Relaxed structures from a DFT study of HfCp2Me2 adsorbed on bare Ru(0001)

They can include metastable forms and reference structures, such as a clean host or a free molecule. Learned potentials proposed many of the starting structures, and made any amorphous part.

A slab (C12H16HfRu64), relaxed in r2SCAN+rVV10 with the first 32 atoms held:
93
Lattice="10.788 0 0 -5.394 9.3427 0 0 0 27" pbc="T T F"
Ru 0 1.557 5
Ru 2.697 1.557 5
Ru 5.394 1.557 5
Ru 8.091 1.557 5
Ru -1.349 3.893 5
Ru 1.349 3.893 5
Ru 4.045 3.893 5
Ru 6.743 3.893 5
Ru -2.697 6.229 5
Ru 0 6.229 5
Ru 2.697 6.229 5
Ru 5.394 6.229 5
Ru -4.045 8.564 5
Ru -1.349 8.564 5
Ru 1.349 8.564 5
Ru 4.045 8.564 5
Ru 1.349 0.779 7.126
Ru 4.045 0.779 7.126
Ru 6.743 0.779 7.126
Ru 9.44 0.779 7.126
Ru 0 3.114 7.126
Ru 2.697 3.114 7.126
Ru 5.394 3.114 7.126
Ru 8.091 3.114 7.126
Ru -1.349 5.45 7.126
Ru 1.349 5.45 7.126
Ru 4.045 5.45 7.126
Ru 6.743 5.45 7.126
Ru -2.697 7.786 7.126
Ru 0 7.786 7.126
Ru 2.697 7.786 7.126
Ru 5.394 7.786 7.126
Ru 5.41 1.553 9.241
Ru 8.095 1.556 9.242
Ru 6.752 3.882 9.241
Ru -2.685 6.224 9.238
Ru 0.006 6.218 9.239
Ru 2.705 6.218 9.239
Ru 5.4 6.224 9.24
Ru -1.335 8.555 9.241
Ru 1.351 8.567 9.234
Ru 4.054 8.56 9.244
Ru 0.011 1.554 9.256
Ru 2.707 1.552 9.258
Ru -1.344 3.889 9.254
Ru 1.357 3.885 9.257
Ru 4.058 3.89 9.256
Ru -4.035 8.556 9.255
Ru 1.354 0.768 11.296
Ru 4.024 0.796 11.278
Ru 9.475 0.807 11.28
Ru 0.003 3.117 11.302
Ru 2.707 3.12 11.298
Ru 5.395 3.136 11.291
Ru 8.1 3.14 11.293
Ru -1.376 5.423 11.291
Ru 1.343 5.396 11.289
Ru 4.072 5.426 11.29
Ru 6.744 5.452 11.3
Ru -2.714 7.777 11.288
Ru 2.727 7.788 11.3
Ru 5.424 7.778 11.288
Ru 6.751 0.788 11.414
Ru -0.012 7.777 11.358
C 1.164 7.35 13.335
C 2.441 8.083 13.439
C 7.494 0.178 13.49
C 6.051 0.315 13.526
C 0.058 8.305 13.487
H 1.077 6.295 13.577
H 8.189 0.93 13.834
H 5.522 1.18 13.896
H 3.348 7.66 13.86
H -0.923 8.067 13.883
H 2.393 5.37 15.364
H -0.287 5.606 15.403
Hf 1.309 8.322 15.66
H 4.049 9.084 15.988
H 4.188 0.263 16.086
H 8.399 1.156 16.078
C 1.814 5.919 16.094
C 0.4 6.044 16.114
H 5.493 1.441 16.166
C 8.487 0.106 16.38
C 5.206 0.425 16.459
C 2.328 6.631 17.2
C 0.048 6.832 17.232
H 8.565 0.092 17.471
H 3.371 6.744 17.452
H -0.952 7.125 17.511
H 5.149 0.409 17.551
C 1.239 7.2 17.897
H 1.307 7.837 18.766

A slab (C12H16HfRu64), relaxed in r2SCAN+rVV10 with the first 32 atoms held:
93
Lattice="10.788 0 0 -5.394 9.3427 0 0 0 27" pbc="T T F"
Ru 0 1.557 5
Ru 2.697 1.557 5
Ru 5.394 1.557 5
Ru 8.091 1.557 5
Ru -1.349 3.893 5
Ru 1.349 3.893 5
Ru 4.045 3.893 5
Ru 6.743 3.893 5
Ru -2.697 6.229 5
Ru 0 6.229 5
Ru 2.697 6.229 5
Ru 5.394 6.229 5
Ru -4.045 8.564 5
Ru -1.349 8.564 5
Ru 1.349 8.564 5
Ru 4.045 8.564 5
Ru 1.349 0.779 7.126
Ru 4.045 0.779 7.126
Ru 6.743 0.779 7.126
Ru 9.44 0.779 7.126
Ru 0 3.114 7.126
Ru 2.697 3.114 7.126
Ru 5.394 3.114 7.126
Ru 8.091 3.114 7.126
Ru -1.349 5.45 7.126
Ru 1.349 5.45 7.126
Ru 4.045 5.45 7.126
Ru 6.743 5.45 7.126
Ru -2.697 7.786 7.126
Ru 0 7.786 7.126
Ru 2.697 7.786 7.126
Ru 5.394 7.786 7.126
Ru 8.105 1.547 9.237
Ru 0.001 1.558 9.238
Ru 2.708 1.553 9.241
Ru -1.333 3.887 9.236
Ru 1.355 3.891 9.242
Ru 0.01 6.217 9.239
Ru -4.037 8.555 9.239
Ru -1.342 8.56 9.24
Ru 1.362 8.56 9.238
Ru 4.051 8.556 9.241
Ru 5.404 1.548 9.255
Ru 4.057 3.89 9.256
Ru 6.753 3.887 9.259
Ru -2.684 6.225 9.255
Ru 2.703 6.225 9.253
Ru 5.402 6.22 9.256
Ru 1.372 0.77 11.299
Ru 4.077 0.77 11.289
Ru 6.725 0.769 11.289
Ru 2.733 3.144 11.282
Ru 5.4 3.104 11.296
Ru 8.07 3.128 11.275
Ru 4.048 5.449 11.302
Ru -1.348 5.471 11.289
Ru 1.358 5.479 11.292
Ru 6.753 5.451 11.296
Ru 5.386 7.738 11.284
Ru -2.673 7.763 11.289
Ru 0.001 7.785 11.3
Ru 2.673 7.761 11.29
Ru 9.44 0.761 11.387
Ru 0.014 3.123 11.403
C 10.452 0.385 13.406
C 1.004 1.01 13.429
C 0.794 2.476 13.434
C 9.443 1.436 13.505
C -0.638 2.741 13.514
H 4.891 8.705 13.724
H 1.553 3.171 13.771
H 1.862 0.539 13.9
H 8.431 1.297 13.861
H -1.082 3.66 13.869
H 7.928 3.075 15.483
H -4.354 8.293 15.533
H 2.731 2.03 15.576
Hf -0.058 1.553 15.665
H 4.827 8.147 16.243
C -5.061 8.772 16.22
C 1.939 2.343 16.266
C 8.574 2.717 16.272
H 1.982 3.437 16.334
H 7.853 0.636 16.598
H -0.861 4.449 16.627
C 8.532 1.434 16.861
C -1.164 3.443 16.878
H -4.622 8.721 17.222
H 2.201 1.959 17.258
C 9.539 1.376 17.855
C -0.574 2.616 17.864
H 9.758 0.527 18.481
H 0.255 2.886 18.499

A slab (C12H16HfRu64), relaxed in r2SCAN+rVV10 with the first 32 atoms held:
93
Lattice="10.788 0 0 -5.394 9.3427 0 0 0 27" pbc="T T F"
Ru 0 1.557 5
Ru 2.697 1.557 5
Ru 5.394 1.557 5
Ru 8.091 1.557 5
Ru -1.349 3.893 5
Ru 1.349 3.893 5
Ru 4.045 3.893 5
Ru 6.743 3.893 5
Ru -2.697 6.229 5
Ru 0 6.229 5
Ru 2.697 6.229 5
Ru 5.394 6.229 5
Ru -4.045 8.564 5
Ru -1.349 8.564 5
Ru 1.349 8.564 5
Ru 4.045 8.564 5
Ru 1.349 0.779 7.126
Ru 4.045 0.779 7.126
Ru 6.743 0.779 7.126
Ru 9.44 0.779 7.126
Ru 0 3.114 7.126
Ru 2.697 3.114 7.126
Ru 5.394 3.114 7.126
Ru 8.091 3.114 7.126
Ru -1.349 5.45 7.126
Ru 1.349 5.45 7.126
Ru 4.045 5.45 7.126
Ru 6.743 5.45 7.126
Ru -2.697 7.786 7.126
Ru 0 7.786 7.126
Ru 2.697 7.786 7.126
Ru 5.394 7.786 7.126
Ru 1.347 3.888 9.196
Ru 6.745 3.885 9.248
Ru -2.689 6.221 9.236
Ru 0.007 6.226 9.246
Ru 2.701 6.22 9.247
Ru 5.403 6.22 9.249
Ru -4.041 8.56 9.242
Ru -1.342 8.564 9.239
Ru 1.353 8.555 9.227
Ru 4.058 8.563 9.222
Ru 5.397 1.549 9.253
Ru 0.007 1.562 9.264
Ru 2.7 1.55 9.274
Ru 8.106 1.564 9.257
Ru -1.324 3.862 9.265
Ru 4.066 3.881 9.25
Ru 4.072 0.768 11.287
Ru 6.717 0.764 11.299
Ru 2.72 3.118 11.311
Ru 5.372 3.108 11.288
Ru -1.353 5.482 11.27
Ru 1.338 5.453 11.303
Ru 4.093 5.454 11.272
Ru 6.729 5.477 11.275
Ru -2.67 7.742 11.277
Ru 5.408 7.739 11.271
Ru -0.04 7.779 11.281
Ru 2.72 7.762 11.281
Ru 1.343 0.741 11.363
Ru 9.363 0.742 11.388
Ru 8.1 3.139 11.368
Ru 0.036 3.118 11.457
C 1.348 3.956 12.961
C 8.218 0.028 13.069
H 2.176 0.137 13.06
H 2.427 3.549 13.13
H 7.304 3.791 13.105
H 1.494 5.128 13.097
H 7.128 0.351 13.186
H 2.797 8.233 13.203
C 1.372 0.416 13.8
Hf -0.791 1.803 13.775
H -1.182 5.042 13.819
H 5.416 7.979 13.768
C 8.053 3.437 13.86
H 0.971 3.796 13.981
H 8.527 0.23 14.135
C -1.613 4.183 14.319
C -5.036 8.885 14.265
C 1.551 1.427 14.786
H 6.921 1.78 14.82
H 2.308 2.194 14.756
C 7.757 2.462 14.851
C 10.666 0.04 15.494
C -1.193 3.634 15.54
C 0.645 1.186 15.83
C 8.711 2.57 15.875
H -0.363 3.981 16.137
H 4.502 8.932 16.104
H 0.55 1.767 16.734
H 8.753 1.967 16.77

A slab (C12H16HfRu64), relaxed in r2SCAN+rVV10 with the first 32 atoms held:
93
Lattice="10.788 0 0 -5.394 9.3427 0 0 0 27" pbc="T T F"
Ru 0 1.557 5
Ru 2.697 1.557 5
Ru 5.394 1.557 5
Ru 8.091 1.557 5
Ru -1.349 3.893 5
Ru 1.349 3.893 5
Ru 4.045 3.893 5
Ru 6.743 3.893 5
Ru -2.697 6.229 5
Ru 0 6.229 5
Ru 2.697 6.229 5
Ru 5.394 6.229 5
Ru -4.045 8.564 5
Ru -1.349 8.564 5
Ru 1.349 8.564 5
Ru 4.045 8.564 5
Ru 1.349 0.779 7.126
Ru 4.045 0.779 7.126
Ru 6.743 0.779 7.126
Ru 9.44 0.779 7.126
Ru 0 3.114 7.126
Ru 2.697 3.114 7.126
Ru 5.394 3.114 7.126
Ru 8.091 3.114 7.126
Ru -1.349 5.45 7.126
Ru 1.349 5.45 7.126
Ru 4.045 5.45 7.126
Ru 6.743 5.45 7.126
Ru -2.697 7.786 7.126
Ru 0 7.786 7.126
Ru 2.697 7.786 7.126
Ru 5.394 7.786 7.126
Ru 2.697 1.545 9.229
Ru 8.099 1.56 9.219
Ru -1.339 3.88 9.245
Ru 6.758 3.896 9.243
Ru -2.693 6.227 9.243
Ru 0.015 6.222 9.237
Ru 5.398 6.214 9.242
Ru -4.047 8.575 9.243
Ru -1.339 8.557 9.241
Ru 1.345 8.559 9.233
Ru 0.015 1.552 9.255
Ru 5.396 1.552 9.252
Ru 1.343 3.891 9.256
Ru 4.06 3.897 9.254
Ru 2.699 6.216 9.256
Ru 4.068 8.56 9.255
Ru 1.334 0.781 11.339
Ru 4.026 0.797 11.318
Ru 6.755 0.789 11.281
Ru 2.738 3.102 11.306
Ru 5.38 3.105 11.314
Ru 8.077 3.151 11.277
Ru 6.77 5.416 11.272
Ru -1.369 5.483 11.281
Ru 1.358 5.474 11.288
Ru 4.026 5.452 11.288
Ru -0.02 7.743 11.287
Ru -2.664 7.79 11.268
Ru 2.678 7.756 11.299
Ru 9.372 0.726 11.372
Ru -0.015 3.101 11.367
Ru 5.421 7.77 11.368
C 4.107 2.338 13.017
H -0.052 4.154 13.031
C 8.201 0.093 13.067
H 5.709 6.785 13.06
H 7.198 0.629 13.214
H 2.557 8.331 13.2
H 4.064 1.309 13.444
H 3.229 2.893 13.405
H 5.005 2.834 13.452
Hf -0.1 0.761 13.75
H -2.84 8.229 13.684
H 8.378 3.071 13.816
C -0.195 3.308 13.77
C 5.778 7.646 13.787
H 8.57 0.282 14.117
C -3.793 8.271 14.201
C -1.447 2.893 14.285
H 1.853 3.165 14.649
C 0.804 2.929 14.717
H 3.824 7.44 14.831
C 4.826 7.843 14.826
C -4.022 8.88 15.445
C -1.224 2.218 15.503
C 0.165 2.29 15.789
C 5.426 8.608 15.836
H 2.101 0.097 16.012
H 8.804 1.793 16.144
H 0.645 1.911 16.677
H 4.956 8.926 16.754

A slab (C12H16HfRu64), relaxed in r2SCAN+rVV10 with the first 32 atoms held:
93
Lattice="10.788 0 0 -5.394 9.3427 0 0 0 27" pbc="T T F"
Ru 0 1.557 5
Ru 2.697 1.557 5
Ru 5.394 1.557 5
Ru 8.091 1.557 5
Ru -1.349 3.893 5
Ru 1.349 3.893 5
Ru 4.045 3.893 5
Ru 6.743 3.893 5
Ru -2.697 6.229 5
Ru 0 6.229 5
Ru 2.697 6.229 5
Ru 5.394 6.229 5
Ru -4.045 8.564 5
Ru -1.349 8.564 5
Ru 1.349 8.564 5
Ru 4.045 8.564 5
Ru 1.349 0.779 7.126
Ru 4.045 0.779 7.126
Ru 6.743 0.779 7.126
Ru 9.44 0.779 7.126
Ru 0 3.114 7.126
Ru 2.697 3.114 7.126
Ru 5.394 3.114 7.126
Ru 8.091 3.114 7.126
Ru -1.349 5.45 7.126
Ru 1.349 5.45 7.126
Ru 4.045 5.45 7.126
Ru 6.743 5.45 7.126
Ru -2.697 7.786 7.126
Ru 0 7.786 7.126
Ru 2.697 7.786 7.126
Ru 5.394 7.786 7.126
Ru 2.714 1.535 9.248
Ru 5.399 1.551 9.244
Ru 8.1 1.555 9.25
Ru -1.349 3.881 9.234
Ru 1.357 3.896 9.237
Ru 4.064 3.891 9.237
Ru -2.687 6.233 9.248
Ru 0.015 6.215 9.247
Ru 2.707 6.219 9.235
Ru -4.047 8.558 9.229
Ru -1.347 8.565 9.242
Ru 1.366 8.561 9.248
Ru 0.011 1.554 9.253
Ru 6.754 3.883 9.251
Ru 5.411 6.228 9.25
Ru 4.058 8.556 9.256
Ru 4.088 0.809 11.294
Ru 6.757 0.789 11.288
Ru 9.401 0.765 11.292
Ru 0.025 3.098 11.307
Ru 2.691 3.105 11.314
Ru 5.408 3.11 11.292
Ru 8.08 3.083 11.284
Ru -1.322 5.433 11.305
Ru 4.05 5.446 11.284
Ru 6.704 5.415 11.288
Ru 1.398 5.475 11.28
Ru 0.038 7.765 11.306
Ru 2.707 7.777 11.284
Ru 5.382 7.768 11.322
Ru 1.342 0.821 11.352
Ru -2.678 7.755 11.445
H -3.908 8.537 12.496
C 1.305 2.44 13.014
C -1.474 6.995 12.973
H 0.418 3.021 13.382
H 2.206 2.97 13.409
H 1.27 1.469 13.536
H -2.561 5.065 13.525
H -0.278 8.802 13.637
H 4.586 7.419 13.723
C -1.864 5.847 13.808
C -0.657 7.813 13.863
H 3.616 1.023 14.442
Hf -3.071 7.834 14.419
C 5.228 7.428 14.597
H 5.882 5.306 14.73
C -1.341 6.021 15.108
C 5.905 6.308 15.138
C -0.607 7.22 15.139
H 10.551 0.212 15.235
C 3.01 0.499 15.193
C 5.507 8.548 15.41
H 2.209 1.175 15.502
H -1.495 5.352 15.942
H -0.12 7.643 16.006
H 3.66 0.365 16.067
C 6.57 6.736 16.317
C -4.462 8.119 16.482
H 7.149 6.114 16.981
H -4.068 8.744 17.268

A slab (C12H16HfRu64), relaxed in rev-vdW-DF2 with the first 32 atoms held:
93
Lattice="10.8452 0 0 -5.4226 9.3922 0 0 0 27.1431" pbc="T T F"
Ru 0 1.565 5.026
Ru 2.711 1.565 5.026
Ru 5.423 1.565 5.026
Ru 8.134 1.565 5.026
Ru -1.356 3.914 5.026
Ru 1.356 3.914 5.026
Ru 4.066 3.914 5.026
Ru 6.779 3.914 5.026
Ru -2.711 6.262 5.026
Ru 0 6.262 5.026
Ru 2.711 6.262 5.026
Ru 5.423 6.262 5.026
Ru -4.066 8.609 5.026
Ru -1.356 8.609 5.026
Ru 1.356 8.609 5.026
Ru 4.066 8.609 5.026
Ru 1.356 0.783 7.164
Ru 4.066 0.783 7.164
Ru 6.779 0.783 7.164
Ru 9.49 0.783 7.164
Ru 0 3.131 7.164
Ru 2.711 3.131 7.164
Ru 5.423 3.131 7.164
Ru 8.134 3.131 7.164
Ru -1.356 5.479 7.164
Ru 1.356 5.479 7.164
Ru 4.066 5.479 7.164
Ru 6.779 5.479 7.164
Ru -2.711 7.827 7.164
Ru 0 7.827 7.164
Ru 2.711 7.827 7.164
Ru 5.423 7.827 7.164
Ru 0.009 1.563 9.303
Ru 2.721 1.561 9.305
Ru 5.437 1.561 9.29
Ru 8.138 1.565 9.291
Ru -1.352 3.911 9.301
Ru 1.363 3.908 9.303
Ru 4.079 3.911 9.302
Ru 6.786 3.904 9.288
Ru -2.7 6.258 9.286
Ru 0.005 6.253 9.288
Ru 2.719 6.253 9.286
Ru 5.429 6.258 9.288
Ru -4.058 8.602 9.302
Ru -1.342 8.602 9.29
Ru 1.357 8.612 9.284
Ru 4.076 8.607 9.29
Ru 4.043 0.801 11.339
Ru 9.527 0.813 11.341
Ru 1.348 5.427 11.346
Ru -2.728 7.817 11.35
Ru 5.451 7.818 11.349
Ru 1.36 0.774 11.356
Ru 0.002 3.133 11.363
Ru 2.72 3.135 11.358
Ru 5.423 3.154 11.352
Ru 8.141 3.157 11.355
Ru -1.382 5.455 11.353
Ru 4.092 5.458 11.351
Ru 6.779 5.481 11.361
Ru -0.01 7.818 11.431
Ru 2.74 7.828 11.357
Ru 6.785 0.792 11.467
C 1.122 7.412 13.426
C 7.542 0.173 13.547
C 2.424 8.115 13.498
C 6.099 0.348 13.597
C 0.041 8.4 13.565
H 1.011 6.354 13.672
H 8.264 0.916 13.88
H 3.33 7.672 13.925
H 5.591 1.236 13.967
H -0.954 8.194 13.964
H 2.391 5.419 15.444
H -0.3 5.689 15.552
Hf 1.337 8.396 15.739
H 4.104 9.134 16.021
H 8.488 1.178 16.108
H 4.24 0.295 16.213
H 5.554 1.488 16.235
C 1.833 5.988 16.188
C 0.417 6.13 16.244
C 8.573 0.124 16.426
C 5.276 0.469 16.556
C 2.387 6.708 17.275
C 0.103 6.938 17.366
H 8.667 0.123 17.524
H 3.445 6.81 17.5
H 5.251 0.47 17.658
H -0.893 7.245 17.672
C 1.32 7.3 17.997
H 1.419 7.95 18.863

A slab (C12H16HfRu64), relaxed in vdW-DF2 with the first 32 atoms held:
93
Lattice="11.1785 0 0 -5.5893 9.6809 0 0 0 27.9774" pbc="T T F"
Ru 0 1.613 5.181
Ru 2.795 1.613 5.181
Ru 5.589 1.613 5.181
Ru 8.384 1.613 5.181
Ru -1.398 4.034 5.181
Ru 1.398 4.034 5.181
Ru 4.191 4.034 5.181
Ru 6.987 4.034 5.181
Ru -2.795 6.455 5.181
Ru 0 6.455 5.181
Ru 2.795 6.455 5.181
Ru 5.589 6.455 5.181
Ru -4.191 8.874 5.181
Ru -1.398 8.874 5.181
Ru 1.398 8.874 5.181
Ru 4.191 8.874 5.181
Ru 1.398 0.807 7.384
Ru 4.191 0.807 7.384
Ru 6.987 0.807 7.384
Ru 9.782 0.807 7.384
Ru 0 3.227 7.384
Ru 2.795 3.227 7.384
Ru 5.589 3.227 7.384
Ru 8.384 3.227 7.384
Ru -1.398 5.647 7.384
Ru 1.398 5.647 7.384
Ru 4.191 5.647 7.384
Ru 6.987 5.647 7.384
Ru -2.795 8.068 7.384
Ru 0 8.068 7.384
Ru 2.795 8.068 7.384
Ru 5.589 8.068 7.384
Ru 0.005 1.609 9.58
Ru 2.802 1.609 9.581
Ru 5.599 1.609 9.586
Ru 8.387 1.61 9.585
Ru -1.392 4.03 9.58
Ru 1.404 4.032 9.578
Ru 4.2 4.031 9.58
Ru 6.993 4.03 9.577
Ru -2.789 6.451 9.578
Ru 0.006 6.453 9.584
Ru 2.801 6.453 9.585
Ru 5.596 6.451 9.578
Ru -4.186 8.869 9.579
Ru -1.389 8.869 9.583
Ru 1.403 8.872 9.58
Ru 4.196 8.869 9.582
Ru 1.4 0.8 11.706
Ru 4.173 0.815 11.697
Ru 6.99 0.823 11.72
Ru 9.806 0.815 11.697
Ru 0 3.227 11.705
Ru 2.801 3.228 11.705
Ru 5.588 3.236 11.703
Ru 8.392 3.237 11.704
Ru -1.4 5.642 11.704
Ru 1.399 5.628 11.698
Ru 4.2 5.643 11.704
Ru 6.989 5.644 11.709
Ru -2.798 8.065 11.704
Ru -0.011 8.051 11.71
Ru 2.811 8.052 11.709
Ru 5.597 8.065 11.704
C 7.046 0.544 14.813
H 7.101 1.622 14.82
H 4.845 0.154 14.852
C 2.063 8.002 14.934
C 0.63 8.074 14.929
C 2.568 9.33 14.861
C 0.262 9.447 14.855
H 3.608 9.615 14.864
H 2.653 7.1 14.964
H -0.046 7.234 14.959
H 8.767 1.602 17.169
H 5.52 1.823 17.157
Hf 1.392 9.064 17.191
H 2.472 6.024 17.385
H -0.212 6.277 17.445
H 4.354 0.558 17.549
H 9.74 0.189 17.578
C 5.378 0.902 17.736
C 8.771 0.672 17.75
C 1.911 6.688 18.025
C 0.49 6.822 18.057
H 8.732 0.941 18.812
H 5.44 1.162 18.799
C 2.455 7.557 19.011
C 0.162 7.772 19.064
H 3.502 7.692 19.229
H -0.831 8.096 19.33
C 1.375 8.232 19.645
H 1.463 8.975 20.422

A slab (C12H16HfRu64), relaxed in rev-vdW-DF2 with the first 32 atoms held:
93
Lattice="10.8452 0 0 -5.4226 9.3922 0 0 0 27.1431" pbc="T T F"
Ru 0 1.565 5.026
Ru 2.711 1.565 5.026
Ru 5.423 1.565 5.026
Ru 8.134 1.565 5.026
Ru -1.356 3.914 5.026
Ru 1.356 3.914 5.026
Ru 4.066 3.914 5.026
Ru 6.779 3.914 5.026
Ru -2.711 6.262 5.026
Ru 0 6.262 5.026
Ru 2.711 6.262 5.026
Ru 5.423 6.262 5.026
Ru -4.066 8.609 5.026
Ru -1.356 8.609 5.026
Ru 1.356 8.609 5.026
Ru 4.066 8.609 5.026
Ru 1.356 0.783 7.164
Ru 4.066 0.783 7.164
Ru 6.779 0.783 7.164
Ru 9.49 0.783 7.164
Ru 0 3.131 7.164
Ru 2.711 3.131 7.164
Ru 5.423 3.131 7.164
Ru 8.134 3.131 7.164
Ru -1.356 5.479 7.164
Ru 1.356 5.479 7.164
Ru 4.066 5.479 7.164
Ru 6.779 5.479 7.164
Ru -2.711 7.827 7.164
Ru 0 7.827 7.164
Ru 2.711 7.827 7.164
Ru 5.423 7.827 7.164
Ru 0.013 1.561 9.302
Ru 2.71 1.554 9.28
Ru 5.424 1.56 9.299
Ru 8.14 1.569 9.268
Ru -1.348 3.901 9.293
Ru 1.35 3.912 9.304
Ru 4.079 3.92 9.302
Ru 6.792 3.916 9.289
Ru 2.714 6.25 9.303
Ru 5.425 6.248 9.291
Ru -2.708 6.261 9.29
Ru 0.014 6.256 9.286
Ru -4.07 8.621 9.293
Ru -1.348 8.604 9.288
Ru 1.351 8.606 9.282
Ru 4.088 8.606 9.303
Ru 6.788 0.796 11.343
Ru 8.117 3.167 11.337
Ru 6.804 5.446 11.333
Ru -1.375 5.512 11.342
Ru 1.363 5.503 11.35
Ru -2.676 7.829 11.327
Ru -0.022 7.787 11.349
Ru 9.423 0.733 11.427
Ru 1.34 0.784 11.402
Ru 4.048 0.799 11.378
Ru -0.015 3.113 11.428
Ru 2.75 3.121 11.368
Ru 5.409 3.122 11.373
Ru 4.049 5.483 11.35
Ru 2.692 7.795 11.358
Ru 5.449 7.815 11.433
C 8.245 0.089 13.12
C 4.127 2.351 13.074
H -0.038 4.17 13.102
H 5.764 6.822 13.13
H 7.237 0.631 13.278
H 2.57 8.368 13.26
H 4.088 1.315 13.508
H 3.244 2.909 13.474
H 5.032 2.852 13.511
Hf -0.121 0.757 13.829
C -0.194 3.307 13.832
H -2.865 8.308 13.774
H 8.422 3.096 13.866
C 5.806 7.7 13.852
H 8.625 0.279 14.179
C -1.458 2.905 14.344
C -3.829 8.339 14.287
H 1.86 3.139 14.727
C 0.799 2.915 14.788
H 3.832 7.463 14.879
C 4.836 7.881 14.886
C -4.078 8.934 15.54
C -1.249 2.228 15.571
C 0.144 2.287 15.865
C 5.42 8.646 15.914
H 2.068 0.106 16.125
H 8.822 1.814 16.214
H 0.617 1.91 16.767
H 4.932 8.952 16.836

A slab (C12H16HfRu64), relaxed in vdW-DF2 with the first 32 atoms held:
93
Lattice="11.1785 0 0 -5.5893 9.6809 0 0 0 27.9774" pbc="T T F"
Ru 0 1.613 5.181
Ru 2.795 1.613 5.181
Ru 5.589 1.613 5.181
Ru 8.384 1.613 5.181
Ru -1.398 4.034 5.181
Ru 1.398 4.034 5.181
Ru 4.191 4.034 5.181
Ru 6.987 4.034 5.181
Ru -2.795 6.455 5.181
Ru 0 6.455 5.181
Ru 2.795 6.455 5.181
Ru 5.589 6.455 5.181
Ru -4.191 8.874 5.181
Ru -1.398 8.874 5.181
Ru 1.398 8.874 5.181
Ru 4.191 8.874 5.181
Ru 1.398 0.807 7.384
Ru 4.191 0.807 7.384
Ru 6.987 0.807 7.384
Ru 9.782 0.807 7.384
Ru 0 3.227 7.384
Ru 2.795 3.227 7.384
Ru 5.589 3.227 7.384
Ru 8.384 3.227 7.384
Ru -1.398 5.647 7.384
Ru 1.398 5.647 7.384
Ru 4.191 5.647 7.384
Ru 6.987 5.647 7.384
Ru -2.795 8.068 7.384
Ru 0 8.068 7.384
Ru 2.795 8.068 7.384
Ru 5.589 8.068 7.384
Ru 2.795 1.602 9.549
Ru 0.003 1.595 9.609
Ru 5.594 1.618 9.589
Ru 8.404 1.599 9.569
Ru -1.389 4.021 9.584
Ru 1.4 4.025 9.588
Ru 4.211 4.027 9.576
Ru 6.983 4.029 9.582
Ru -2.785 6.448 9.577
Ru 0.003 6.444 9.556
Ru 5.594 6.441 9.572
Ru 2.795 6.454 9.588
Ru -4.201 8.886 9.568
Ru -1.392 8.874 9.574
Ru 1.407 8.872 9.569
Ru 4.21 8.888 9.6
Ru 4.173 0.774 11.691
Ru 6.959 0.794 11.669
Ru 2.801 3.215 11.673
Ru 8.389 3.255 11.678
Ru 4.158 5.644 11.684
Ru 7.024 5.644 11.679
Ru -1.422 5.673 11.684
Ru 1.419 5.673 11.679
Ru 2.778 8.029 11.685
Ru -2.773 8.07 11.679
Ru -0.002 8.053 11.69
Ru 5.593 8.062 11.709
Ru 1.41 0.807 11.785
Ru 0 3.206 11.752
Ru 5.592 3.227 11.783
Ru 9.761 0.753 11.981
H 0.159 4.287 13.618
C 5.595 3.232 13.993
H 5.718 7.222 14.045
C 8.918 0.486 14.08
H 8.09 1.196 14.149
H -2.958 8.252 14.211
H 2.931 9.152 14.158
Hf 0.246 0.882 14.423
H 4.939 2.439 14.364
H 6.606 3.061 14.372
C 0.211 3.554 14.427
H 5.241 4.198 14.363
H 2.423 3.351 14.744
C 6.069 7.945 14.769
C -3.788 8.471 14.866
H -1.928 3.353 15.009
H 9.4 0.631 15.083
C 1.419 3.154 15.087
C -0.889 3.172 15.238
C 5.333 8.404 15.899
C -3.715 9.263 16.039
H 4.308 8.155 16.125
C 1.051 2.553 16.313
H 2.754 0.096 16.393
C -0.375 2.532 16.394
C -4.985 9.207 16.687
H 1.731 2.182 17.06
H -0.96 2.147 17.215
H 0.343 0.002 17.618
